Relaxed crystal structures

Li2Tl2GeTe4 (C222), relaxed in r2SCAN+rVV10:
{"group": "C222", "cell": {"a": 14.072, "b": 6.446, "c": 6.289}, "sites": [["Ge", "2a", 0, 0, 0], ["Li", "2b", 0, 0.5, 0], ["Li", "2d", 0, 0, 0.5], ["Tl", "4k", 0.25, 0.25, 0.7899], ["Te", "8l", 0.1127, 0.2289, 0.2305]]}
